Relaxed crystal structures

Mn3O4(OH)2 (Cm), relaxed in r2SCAN+U:
{"group": "Cm", "cell": {"a": 4.947, "b": 8.77, "c": 4.427, "beta": 91.58}, "sites": [["Mn", "2a", 0, 0, 0], ["Mn", "4b", -0.0198, 0.3396, 0.5267], ["O", "2a", 0.3251, 0, 0.3015], ["O", "2a", 0.6439, 0, 0.7392], ["O", "4b", 0.8013, 0.1815, 0.2659], ["O", "4b", 0.1715, 0.1843, 0.7607], ["H", "4b", 0.742, 0.2363, 0.0737]]}
